Relaxed structures from a DFT study of these cases:
- trichloro(cyclopentadienyl)hafnium adsorbed on a full inhibitor layer of acetic acid (bound by AcOH → C2H3O2* + ½ H2; 7.4 per nm²) on bare W(110)
- the reaction HfCpCl3 → Hf(C5H5)Cl2* + Cl* (HfCpCl3 = trichloro(cyclopentadienyl)hafnium) at a full inhibitor layer of acetic acid (bound by AcOH → C2H3O2* + ½ H2; 7.4 per nm²) on bare W(110)
- the reaction [C2H3O2]* + HfCpCl3 → Cl* + [C2H3O2]Hf(C5H5)Cl2* (HfCpCl3 = trichloro(cyclopentadienyl)hafnium) at a full inhibitor layer of acetic acid (bound by AcOH → C2H3O2* + ½ H2; 7.4 per nm²) on bare W(110)
- the reaction HfCpCl3 → C5H4Cl3Hf* + H* (by C-H scission; HfCpCl3 = trichloro(cyclopentadienyl)hafnium) at a full inhibitor layer of acetic acid (bound by AcOH → C2H3O2* + ½ H2; 7.4 per nm²) on bare W(110)
- trichloro(cyclopentadienyl)hafnium adsorbed on a full inhibitor layer of acetic acid (bound by AcOH → C2H3O2* + ½ H2; 7.4 per nm²), less one molecule per cell, on bare W(110)
- the reaction [C2H3O2]* + HfCpCl3 → Cl* + [C2H3O2]Hf(C5H5)Cl2* (HfCpCl3 = trichloro(cyclopentadienyl)hafnium) at a full inhibitor layer of acetic acid (bound by AcOH → C2H3O2* + ½ H2; 7.4 per nm²), less one molecule per cell, on bare W(110)
- the reaction HfCpCl3 → Hf(C5H5)Cl2* + Cl* (HfCpCl3 = trichloro(cyclopentadienyl)hafnium) at a full inhibitor layer of acetic acid (bound by AcOH → C2H3O2* + ½ H2; 7.4 per nm²), less one molecule per cell, on bare W(110)
- the reaction HfCpCl3 → C5H4Cl3Hf* + H* (by C-H scission; HfCpCl3 = trichloro(cyclopentadienyl)hafnium) at a full inhibitor layer of acetic acid (bound by AcOH → C2H3O2* + ½ H2; 7.4 per nm²), less one molecule per cell, on bare W(110)

They can include metastable forms and reference structures, such as a clean host or a free molecule. Learned potentials proposed many of the starting structures, and made any amorphous part.

A slab (C25Cl3H35HfO20W84), relaxed in r2SCAN+rVV10 with the first 42 atoms held:
168
Lattice="12.9382 0 0 -5.9863 11.47 0 0 0 30" pbc="T T F"
W 3.862 0.273 6
W 11.586 0.819 6
W 6.373 1.365 6
W 1.159 1.912 6
W 8.883 2.458 6
W 3.669 3.004 6
W -1.545 3.55 6
W 6.179 4.096 6
W 0.965 4.643 6
W 8.69 5.189 6
W 3.476 5.735 6
W -1.738 6.281 6
W 5.986 6.827 6
W 0.772 7.374 6
W 8.497 7.92 6
W 3.283 8.466 6
W -1.931 9.012 6
W 5.793 9.558 6
W 0.579 10.104 6
W -4.635 10.651 6
W 3.09 11.197 6
W 0 0 8.235
W 7.724 0.546 8.235
W 2.51 1.092 8.235
W 10.235 1.639 8.235
W 5.021 2.185 8.235
W -0.193 2.731 8.235
W 7.531 3.277 8.235
W 2.317 3.823 8.235
W 10.042 4.37 8.235
W 4.828 4.916 8.235
W -0.386 5.462 8.235
W 7.338 6.008 8.235
W 2.124 6.554 8.235
W -3.09 7.101 8.235
W 4.635 7.647 8.235
W -0.579 8.193 8.235
W 7.145 8.739 8.235
W 1.931 9.285 8.235
W -3.283 9.832 8.235
W 4.441 10.378 8.235
W -0.772 10.924 8.235
W 3.858 0.273 10.469
W 11.591 0.816 10.469
W 6.375 1.364 10.483
W 1.156 1.919 10.471
W 8.888 2.456 10.466
W 3.669 3.005 10.457
W -1.553 3.548 10.467
W 6.179 4.088 10.466
W 0.966 4.639 10.468
W 8.683 5.19 10.462
W 3.476 5.735 10.467
W -1.737 6.284 10.464
W 5.973 6.812 10.451
W 0.771 7.371 10.479
W 8.495 7.922 10.458
W 3.279 8.465 10.464
W -1.929 9.014 10.453
W 5.798 9.561 10.464
W 0.578 10.109 10.465
W -4.619 10.671 10.455
W 3.094 11.193 10.458
W 7.154 8.748 12.537
W 12.932 0.001 12.68
W 7.736 0.534 12.686
W 2.528 1.081 12.681
W 10.218 1.645 12.679
W 5.012 2.198 12.683
W -0.181 2.724 12.677
W 7.512 3.293 12.672
W 2.314 3.836 12.689
W 10.035 4.359 12.672
W 4.809 4.935 12.676
W -0.416 5.469 12.665
W 7.345 6.012 12.658
W 2.115 6.551 12.673
W -3.111 7.114 12.66
W 4.677 7.652 12.666
W -0.593 8.191 12.681
W 1.959 9.268 12.666
W -3.293 9.83 12.687
W 4.451 10.367 12.686
W -0.755 10.9 12.663
O 7.294 3.228 14.739
O 4.881 5.219 14.741
O -0.465 5.686 14.735
O -3.297 6.996 14.739
O 1.973 9.033 14.736
O -0.553 10.969 14.725
O 7.497 0.34 14.769
O 2.526 0.823 14.756
O 10.251 1.898 14.753
O 5.23 2.385 14.755
O 0.027 2.873 14.754
O 2.088 3.725 14.751
O 10.003 4.115 14.754
O 7.533 6.284 14.755
O 2.142 6.81 14.766
O 4.794 7.449 14.768
O -0.66 7.907 14.762
O -3.284 10.069 14.761
O 4.634 10.502 14.755
O 6.732 11.259 14.772
C 6.24 2.871 15.345
C 8.578 6.688 15.347
C -0.636 6.782 15.343
C 2.105 7.936 15.349
C 0.497 11.316 15.343
C 10.126 3.006 15.352
C 1.054 3.314 15.352
C 4.879 6.327 15.353
C 5.669 10.896 15.362
C -3.337 11.185 15.357
C 6.215 3.026 16.828
C 10.084 2.996 16.847
C 1.055 3.323 16.846
C 5.003 6.282 16.842
C -0.826 6.71 16.826
C 8.534 6.85 16.836
C 2.237 8.001 16.838
C 0.496 11.114 16.824
C 5.657 10.887 16.859
C -3.269 11.191 16.851
H -1.68 6.062 17.027
H 0.148 10.102 17.027
H 6.692 3.965 17.102
H 5.974 5.865 17.098
H 7.618 7.369 17.119
H 3.078 8.654 17.079
H 12.242 0.241 17.246
H 3.169 0.647 17.206
H 10.681 2.174 17.238
H 1.355 2.332 17.2
H 9.048 2.847 17.164
H 5.193 2.994 17.201
H 0.056 3.535 17.224
H 10.433 3.946 17.247
H 1.775 4.048 17.22
H -3.542 7.412 17.181
H -1.007 7.697 17.247
H 6.099 9.95 17.212
H -2.702 10.329 17.2
H 4.634 10.95 17.225
H 1.485 11.272 17.247
H 5.767 0.323 17.292
H 6.793 2.226 17.295
H 4.249 5.61 17.257
H 8.519 5.868 17.317
H 0.049 6.254 17.292
H 2.391 7.014 17.264
H 4.912 7.273 17.279
H 1.345 8.451 17.27
H -4.284 11.125 17.252
Cl 3.559 2.897 19.584
Cl 6.591 5.037 19.976
Cl 6.883 1.343 20.173
Hf 5.524 3.136 20.853
H 3.458 4.666 22.608
H 3.229 1.995 22.655
C 4.136 2.554 22.828
C 4.258 3.967 22.799
C 5.618 4.293 23.024
H 6.038 5.286 23.039
H 5.664 0.959 23.101
C 5.417 2.009 23.062
C 6.338 3.082 23.176
H 7.403 2.988 23.328

A slab (C25Cl3H35HfO20W84), relaxed in r2SCAN+rVV10 with the first 42 atoms held:
168
Lattice="12.9382 0 0 -5.9863 11.47 0 0 0 30" pbc="T T F"
W 3.862 0.273 6
W 11.586 0.819 6
W 6.373 1.365 6
W 1.159 1.912 6
W 8.883 2.458 6
W 3.669 3.004 6
W -1.545 3.55 6
W 6.179 4.096 6
W 0.965 4.643 6
W 8.69 5.189 6
W 3.476 5.735 6
W -1.738 6.281 6
W 5.986 6.827 6
W 0.772 7.374 6
W 8.497 7.92 6
W 3.283 8.466 6
W -1.931 9.012 6
W 5.793 9.558 6
W 0.579 10.104 6
W -4.635 10.651 6
W 3.09 11.197 6
W 0 0 8.235
W 7.724 0.546 8.235
W 2.51 1.092 8.235
W 10.235 1.639 8.235
W 5.021 2.185 8.235
W -0.193 2.731 8.235
W 7.531 3.277 8.235
W 2.317 3.823 8.235
W 10.042 4.37 8.235
W 4.828 4.916 8.235
W -0.386 5.462 8.235
W 7.338 6.008 8.235
W 2.124 6.554 8.235
W -3.09 7.101 8.235
W 4.635 7.647 8.235
W -0.579 8.193 8.235
W 7.145 8.739 8.235
W 1.931 9.285 8.235
W -3.283 9.832 8.235
W 4.441 10.378 8.235
W -0.772 10.924 8.235
W 3.858 0.273 10.469
W 11.59 0.816 10.469
W 6.375 1.364 10.484
W 1.156 1.919 10.47
W 8.886 2.456 10.468
W 3.67 3.005 10.459
W -1.553 3.548 10.465
W 6.179 4.088 10.469
W 0.967 4.639 10.467
W 8.683 5.189 10.462
W 3.478 5.734 10.468
W -1.736 6.284 10.463
W 5.974 6.812 10.451
W 0.772 7.37 10.479
W 8.495 7.922 10.457
W 3.278 8.465 10.464
W -1.928 9.014 10.453
W 5.798 9.562 10.463
W 0.579 10.109 10.466
W -4.62 10.671 10.454
W 3.093 11.193 10.459
W 7.155 8.749 12.535
W 12.932 0 12.677
W 7.736 0.534 12.687
W 2.528 1.079 12.68
W 10.216 1.646 12.679
W 5.011 2.198 12.685
W -0.185 2.723 12.67
W 7.508 3.293 12.677
W 2.314 3.836 12.688
W 10.034 4.361 12.669
W 4.81 4.935 12.683
W -0.414 5.468 12.664
W 7.346 6.013 12.658
W 2.117 6.549 12.673
W -3.108 7.114 12.655
W 4.677 7.653 12.66
W -0.589 8.19 12.682
W 1.96 9.266 12.666
W -3.292 9.83 12.684
W 4.452 10.369 12.687
W -0.755 10.9 12.664
O 0.02 2.855 14.749
O 9.992 4.121 14.748
O -0.466 5.679 14.737
O -3.288 7.006 14.733
O 1.98 9.025 14.739
O -0.546 10.955 14.727
O 7.504 0.326 14.769
O 2.514 0.817 14.754
O 10.239 1.903 14.758
O 5.225 2.37 14.765
O 7.291 3.213 14.756
O 2.084 3.706 14.751
O 4.891 5.234 14.757
O 7.54 6.297 14.76
O 2.147 6.802 14.768
O 4.802 7.466 14.758
O -0.656 7.901 14.764
O -3.292 10.063 14.76
O 4.638 10.505 14.76
O 6.736 11.261 14.767
C 1.053 3.279 15.344
C 8.586 6.71 15.344
C -0.64 6.776 15.344
C 0.51 11.287 15.342
C 6.246 2.825 15.357
C 10.103 3.012 15.35
C 4.901 6.351 15.352
C 2.11 7.927 15.351
C 5.675 10.901 15.363
C -3.361 11.177 15.356
C 10.063 3.034 16.846
C 1.081 3.264 16.837
C 5.056 6.342 16.84
C -0.841 6.704 16.826
C 8.543 6.906 16.829
C 2.241 7.988 16.841
C 0.531 11.051 16.818
C -3.319 11.196 16.85
C 6.242 2.907 16.852
C 5.676 10.913 16.86
H -1.669 6.024 17.025
H 0.092 10.074 17.015
H 6.024 5.91 17.085
H 7.655 7.48 17.094
H 3.073 8.649 17.088
H 1.691 0.023 17.238
H 12.119 0.364 17.224
H 3.395 0.468 17.183
H 1.825 2.533 17.163
H 9.133 3.507 17.167
H 10.889 3.641 17.221
H 6.416 3.94 17.152
H 1.389 4.248 17.196
H 4.997 7.348 17.247
H -3.507 7.431 17.167
H -1.057 7.687 17.241
H 6.282 10.079 17.227
H -3.053 10.217 17.243
H 4.662 10.815 17.241
H 1.545 11.108 17.209
H 5.889 0.313 17.325
H 10.126 2.027 17.253
H 7.057 2.303 17.255
H 5.294 2.557 17.255
H 0.114 2.991 17.252
H 4.289 5.711 17.289
H 8.478 5.937 17.332
H 0.049 6.288 17.302
H 2.409 7 17.262
H 1.342 8.422 17.276
H 3.543 3.7 18.207
C 3.53 3.942 19.259
H 1.379 4.379 19.644
H 5.657 3.663 19.856
Cl 4.747 0.647 19.966
Cl 1.102 1.281 20.014
C 2.389 4.305 20.017
C 4.647 3.927 20.131
Hf 3.133 2.096 20.851
C 4.195 4.262 21.427
C 2.798 4.494 21.357
H 2.157 4.743 22.19
H 4.796 4.301 22.322
Cl 3.073 1.588 23.13

A slab (C20H30O20W84), relaxed in r2SCAN+rVV10 with the first 42 atoms held:
154
Lattice="12.9382 0 0 -5.9863 11.47 0 0 0 25" pbc="T T F"
W 3.862 0.273 6
W 11.586 0.819 6
W 6.373 1.365 6
W 1.159 1.912 6
W 8.883 2.458 6
W 3.669 3.004 6
W -1.545 3.55 6
W 6.179 4.096 6
W 0.965 4.643 6
W 8.69 5.189 6
W 3.476 5.735 6
W -1.738 6.281 6
W 5.986 6.827 6
W 0.772 7.374 6
W 8.497 7.92 6
W 3.283 8.466 6
W -1.931 9.012 6
W 5.793 9.558 6
W 0.579 10.104 6
W -4.635 10.651 6
W 3.09 11.197 6
W 0 0 8.235
W 7.724 0.546 8.235
W 2.51 1.092 8.235
W 10.235 1.639 8.235
W 5.021 2.185 8.235
W -0.193 2.731 8.235
W 7.531 3.277 8.235
W 2.317 3.823 8.235
W 10.042 4.37 8.235
W 4.828 4.916 8.235
W -0.386 5.462 8.235
W 7.338 6.008 8.235
W 2.124 6.554 8.235
W -3.09 7.101 8.235
W 4.635 7.647 8.235
W -0.579 8.193 8.235
W 7.145 8.739 8.235
W 1.931 9.285 8.235
W -3.283 9.832 8.235
W 4.441 10.378 8.235
W -0.772 10.924 8.235
W 3.857 0.273 10.469
W 11.592 0.817 10.471
W 6.374 1.365 10.486
W 1.154 1.919 10.472
W 8.889 2.457 10.468
W 3.668 3.006 10.458
W -1.553 3.548 10.467
W 6.179 4.088 10.467
W 0.966 4.639 10.468
W 8.683 5.189 10.461
W 3.477 5.736 10.467
W -1.736 6.283 10.464
W 5.974 6.811 10.45
W 0.771 7.371 10.479
W 8.496 7.922 10.457
W 3.279 8.464 10.465
W -1.928 9.014 10.453
W 5.8 9.561 10.464
W 0.577 10.107 10.467
W -4.618 10.671 10.454
W 3.095 11.193 10.459
W 7.153 8.749 12.536
W 12.931 0.001 12.68
W 7.738 0.534 12.683
W 2.527 1.079 12.68
W 10.221 1.65 12.682
W 5.013 2.198 12.683
W -0.179 2.725 12.682
W 7.512 3.294 12.676
W 2.316 3.836 12.686
W 10.034 4.36 12.671
W 4.811 4.936 12.678
W -0.415 5.468 12.666
W 7.344 6.012 12.656
W 2.114 6.55 12.671
W -3.111 7.115 12.655
W 4.677 7.653 12.664
W -0.593 8.191 12.683
W 1.957 9.264 12.668
W -3.292 9.831 12.685
W 4.449 10.368 12.684
W -0.758 10.897 12.666
O 2.105 3.717 14.747
O 4.88 5.223 14.75
O -0.473 5.68 14.739
O -3.301 7.012 14.736
O 1.969 9.025 14.74
O -0.549 10.962 14.731
O 7.503 0.333 14.768
O 2.516 0.819 14.757
O 10.246 1.907 14.761
O 5.229 2.378 14.764
O 0.043 2.863 14.768
O 7.294 3.222 14.751
O 9.993 4.124 14.751
O 7.527 6.301 14.757
O 2.136 6.802 14.767
O 4.789 7.454 14.767
O -0.667 7.902 14.766
O -3.298 10.063 14.764
O 4.63 10.504 14.757
O 6.732 11.253 14.772
C 8.569 6.722 15.342
C -0.656 6.776 15.344
C 0.507 11.303 15.342
C 6.243 2.852 15.353
C 10.108 3.016 15.353
C 1.081 3.29 15.354
C 4.876 6.334 15.353
C 2.092 7.926 15.35
C 5.666 10.896 15.361
C -3.364 11.178 15.357
C 6.232 2.979 16.844
C 10.071 3.038 16.849
C 1.135 3.284 16.848
C 5.006 6.304 16.844
C -0.883 6.7 16.822
C 8.509 6.944 16.823
C 2.201 7.984 16.842
C 0.523 11.084 16.822
C 5.659 10.904 16.859
C -3.327 11.196 16.853
H -1.731 6.038 17
H 0.1 10.101 17.026
H 6.531 3.991 17.115
H 6.002 5.942 17.094
H 7.62 7.529 17.063
H 3.026 8.647 17.103
H 12.101 0.354 17.225
H 3.362 0.49 17.188
H 1.918 2.592 17.163
H 5.244 2.764 17.246
H 9.155 3.533 17.174
H 10.915 3.624 17.22
H 1.413 4.279 17.203
H -3.542 7.47 17.163
H -1.089 7.686 17.236
H 6.257 10.064 17.226
H -3.037 10.221 17.238
H 4.642 10.809 17.232
H 1.535 11.159 17.215
H -4.317 11.459 17.231
H 5.868 0.346 17.312
H 10.113 2.03 17.253
H 6.969 2.298 17.274
H 0.182 2.983 17.277
H 4.285 5.601 17.264
H 8.429 5.987 17.345
H -0.015 6.261 17.315
H 2.364 6.996 17.263
H 4.872 7.294 17.272
H 1.293 8.414 17.262

A slab (C25Cl3H35HfO20W84), relaxed in r2SCAN+rVV10 with the first 42 atoms held:
168
Lattice="12.9382 0 0 -5.9863 11.47 0 0 0 30" pbc="T T F"
W 3.862 0.273 6
W 11.586 0.819 6
W 6.373 1.365 6
W 1.159 1.912 6
W 8.883 2.458 6
W 3.669 3.004 6
W -1.545 3.55 6
W 6.179 4.096 6
W 0.965 4.643 6
W 8.69 5.189 6
W 3.476 5.735 6
W -1.738 6.281 6
W 5.986 6.827 6
W 0.772 7.374 6
W 8.497 7.92 6
W 3.283 8.466 6
W -1.931 9.012 6
W 5.793 9.558 6
W 0.579 10.104 6
W -4.635 10.651 6
W 3.09 11.197 6
W 0 0 8.235
W 7.724 0.546 8.235
W 2.51 1.092 8.235
W 10.235 1.639 8.235
W 5.021 2.185 8.235
W -0.193 2.731 8.235
W 7.531 3.277 8.235
W 2.317 3.823 8.235
W 10.042 4.37 8.235
W 4.828 4.916 8.235
W -0.386 5.462 8.235
W 7.338 6.008 8.235
W 2.124 6.554 8.235
W -3.09 7.101 8.235
W 4.635 7.647 8.235
W -0.579 8.193 8.235
W 7.145 8.739 8.235
W 1.931 9.285 8.235
W -3.283 9.832 8.235
W 4.441 10.378 8.235
W -0.772 10.924 8.235
W -1.931 9.01 10.449
W 3.092 11.195 10.448
W 3.858 0.275 10.467
W 11.588 0.817 10.467
W 6.376 1.362 10.475
W 1.165 1.928 10.471
W 8.888 2.452 10.463
W 3.667 3.003 10.46
W -1.552 3.557 10.461
W 6.182 4.088 10.459
W 0.969 4.639 10.457
W 8.684 5.196 10.459
W 3.472 5.723 10.465
W -1.735 6.281 10.461
W 5.982 6.832 10.463
W 0.77 7.366 10.479
W 8.495 7.922 10.456
W 3.279 8.466 10.465
W 5.795 9.565 10.477
W 0.579 10.106 10.461
W -4.63 10.654 10.467
W -0.187 2.767 12.649
W 4.835 4.912 12.647
W -0.005 0.049 12.657
W 7.739 0.525 12.686
W 2.574 1.086 12.683
W 10.189 1.625 12.67
W 5.038 2.177 12.678
W 7.516 3.289 12.655
W 10.032 4.365 12.662
W -0.416 5.458 12.683
W 7.344 6.024 12.659
W 2.1 6.543 12.67
W -3.12 7.115 12.658
W 4.647 7.62 12.651
W -0.598 8.182 12.673
W 7.097 8.802 12.683
W 1.961 9.273 12.657
W -3.293 9.821 12.669
W 4.478 10.357 12.701
W -0.743 10.894 12.655
W 2.329 3.82 12.758
O 0.024 0.365 14.735
O 10.095 1.885 14.748
O 5.265 2.343 14.743
O -0.253 2.567 14.699
O 7.306 3.227 14.724
O 9.957 4.111 14.726
O 4.989 5.149 14.694
O -0.519 5.683 14.732
O 7.531 6.234 14.745
O 2.079 6.838 14.749
O -3.329 7.019 14.724
O -0.688 7.905 14.749
O 1.956 9.059 14.72
O -3.244 10.019 14.724
O -0.527 10.939 14.725
O 7.509 0.339 14.753
O 2.694 0.775 14.755
O 4.682 7.346 14.754
O 6.799 9.058 14.759
O 4.815 10.142 14.759
Cl 2.374 3.808 15.095
C -0.097 1.482 15.322
C 6.261 2.849 15.335
C 9.976 3.001 15.336
C 4.839 6.229 15.33
C 8.551 6.695 15.337
C -0.706 6.779 15.335
C 2.049 7.958 15.335
C 5.82 9.626 15.338
C -3.196 11.126 15.335
C 0.52 11.305 15.337
C -0.07 1.524 16.81
C 6.234 3.004 16.82
C 9.864 3.033 16.826
C 4.842 6.139 16.82
C -0.97 6.713 16.803
C 8.498 6.889 16.818
C 2.121 8.009 16.827
C 5.858 9.691 16.832
C -3.008 11.073 16.817
C 0.548 11.125 16.82
H -1.782 6.009 16.979
H -2.203 10.373 17.039
H 9.032 3.676 17.11
H 6.597 3.997 17.079
H 4.182 5.326 17.128
H 7.524 7.285 17.096
H -3.66 7.575 17.135
H 2.893 8.722 17.122
H 0.19 10.124 17.056
H 3.212 0.589 17.212
H 0.758 0.936 17.197
H 11.948 1.097 17.211
H 9.72 2.034 17.229
H 0.021 2.555 17.152
H 5.224 2.864 17.203
H 5.849 5.896 17.158
H 2.327 7.028 17.24
H -1.232 7.692 17.201
H 1.175 8.372 17.225
H 5.754 8.687 17.243
H 6.825 10.075 17.157
H 5.057 10.321 17.212
H 1.553 11.27 17.209
H 5.847 0.358 17.292
H 6.914 2.286 17.28
H 10.773 3.469 17.251
H 8.639 5.934 17.331
H -0.098 6.321 17.325
H 4.528 7.067 17.283
H -3.912 10.687 17.294
H 1.483 4.803 17.369
H 2.505 2.537 18.288
C 1.739 4.618 18.404
C 2.346 3.425 18.883
C 1.689 5.531 19.502
H 1.278 6.53 19.48
Hf 0.135 3.782 19.991
Cl -1.748 5.177 20.081
C 2.613 3.571 20.254
Cl -0.292 1.5 20.356
C 2.18 4.863 20.664
H 3.009 2.807 20.906
H 2.298 5.29 21.648

A slab (C25Cl3H35HfO20W84), relaxed in r2SCAN+rVV10 with the first 42 atoms held:
168
Lattice="12.9382 0 0 -5.9863 11.47 0 0 0 30" pbc="T T F"
W 3.862 0.273 6
W 11.586 0.819 6
W 6.373 1.365 6
W 1.159 1.912 6
W 8.883 2.458 6
W 3.669 3.004 6
W -1.545 3.55 6
W 6.179 4.096 6
W 0.965 4.643 6
W 8.69 5.189 6
W 3.476 5.735 6
W -1.738 6.281 6
W 5.986 6.827 6
W 0.772 7.374 6
W 8.497 7.92 6
W 3.283 8.466 6
W -1.931 9.012 6
W 5.793 9.558 6
W 0.579 10.104 6
W -4.635 10.651 6
W 3.09 11.197 6
W 0 0 8.235
W 7.724 0.546 8.235
W 2.51 1.092 8.235
W 10.235 1.639 8.235
W 5.021 2.185 8.235
W -0.193 2.731 8.235
W 7.531 3.277 8.235
W 2.317 3.823 8.235
W 10.042 4.37 8.235
W 4.828 4.916 8.235
W -0.386 5.462 8.235
W 7.338 6.008 8.235
W 2.124 6.554 8.235
W -3.09 7.101 8.235
W 4.635 7.647 8.235
W -0.579 8.193 8.235
W 7.145 8.739 8.235
W 1.931 9.285 8.235
W -3.283 9.832 8.235
W 4.441 10.378 8.235
W -0.772 10.924 8.235
W 3.092 11.195 10.448
W 3.858 0.275 10.468
W 11.589 0.817 10.468
W 6.375 1.361 10.476
W 1.166 1.927 10.471
W 8.887 2.452 10.461
W 3.667 3.002 10.461
W -1.552 3.557 10.459
W 6.181 4.087 10.458
W 0.969 4.638 10.455
W 8.684 5.196 10.458
W 3.472 5.723 10.464
W -1.735 6.281 10.461
W 5.983 6.833 10.462
W 0.77 7.367 10.479
W 8.496 7.923 10.457
W 3.279 8.466 10.465
W -1.931 9.01 10.45
W 5.795 9.566 10.477
W 0.579 10.105 10.462
W -4.63 10.655 10.469
W -0.189 2.767 12.646
W 4.836 4.912 12.646
W 4.649 7.622 12.648
W -0.006 0.052 12.663
W 7.738 0.523 12.686
W 2.574 1.087 12.687
W 10.189 1.625 12.667
W 5.038 2.178 12.679
W 7.517 3.29 12.653
W 10.031 4.364 12.659
W -0.416 5.457 12.676
W 7.344 6.024 12.657
W 2.101 6.543 12.667
W -3.119 7.116 12.659
W -0.599 8.18 12.679
W 7.098 8.804 12.683
W 1.962 9.273 12.66
W -3.293 9.822 12.672
W 4.479 10.357 12.701
W -0.743 10.892 12.656
W 2.328 3.821 12.762
O 0.024 0.381 14.749
O 10.096 1.881 14.743
O 5.269 2.343 14.745
O -0.258 2.582 14.695
O 7.312 3.223 14.719
O 9.957 4.108 14.724
O 4.989 5.151 14.692
O -0.513 5.666 14.716
O 7.53 6.23 14.744
O 2.083 6.836 14.735
O -3.328 7.01 14.724
O 4.683 7.35 14.749
O 1.957 9.055 14.723
O -3.243 10.02 14.723
O -0.527 10.936 14.725
O 7.509 0.336 14.754
O 2.699 0.776 14.763
O -0.681 7.887 14.758
O 6.803 9.059 14.759
O 4.819 10.143 14.76
Cl 2.358 3.832 15.102
C -0.086 1.504 15.326
C 6.273 2.838 15.333
C 9.978 2.996 15.332
C 4.831 6.233 15.325
C 8.553 6.681 15.336
C -0.684 6.755 15.337
C 2.047 7.95 15.334
C 5.821 9.624 15.338
C -3.195 11.125 15.34
C 0.52 11.299 15.339
C -0.005 1.575 16.815
C 6.263 2.966 16.821
C 9.867 3.02 16.821
C 4.79 6.135 16.814
C -0.895 6.658 16.81
C 8.516 6.849 16.821
C 2.114 7.978 16.824
C 5.866 9.691 16.832
C -3.01 11.059 16.822
C 0.549 11.11 16.82
H -1.739 5.992 16.992
H 0.193 10.107 17.049
H -2.191 10.373 17.036
H 0.102 2.611 17.13
H 9.033 3.659 17.108
H 6.601 3.965 17.091
H 4.027 5.4 17.079
H 7.511 7.114 17.139
H -3.717 7.62 17.124
H 2.924 8.64 17.136
H 6.793 10.178 17.137
H 3.181 0.571 17.242
H 0.846 0.992 17.159
H 9.72 2.016 17.215
H 5.268 2.782 17.219
H 10.776 3.45 17.248
H 5.75 5.768 17.175
H 2.257 6.982 17.229
H 1.192 8.39 17.23
H 5.879 8.684 17.248
H 5.011 10.24 17.22
H 1.555 11.251 17.21
H 5.848 0.339 17.298
H 12.03 1.149 17.257
H 6.974 2.262 17.255
H 8.796 5.911 17.308
H -0.023 6.189 17.274
H 4.562 7.085 17.284
H -1.085 7.631 17.256
H -3.907 10.638 17.285
H 2.768 2.984 17.646
C 2.816 3.009 18.727
H 4.522 4.395 19.139
H 1.185 1.615 19.379
C 3.781 3.705 19.516
C 2.02 2.246 19.641
Cl -0.816 4.272 19.736
Hf 1.503 4.565 19.969
Cl 2.243 6.778 20.237
C 3.54 3.436 20.874
C 2.436 2.55 20.965
H 4.066 3.873 21.709
H 2.026 2.142 21.876
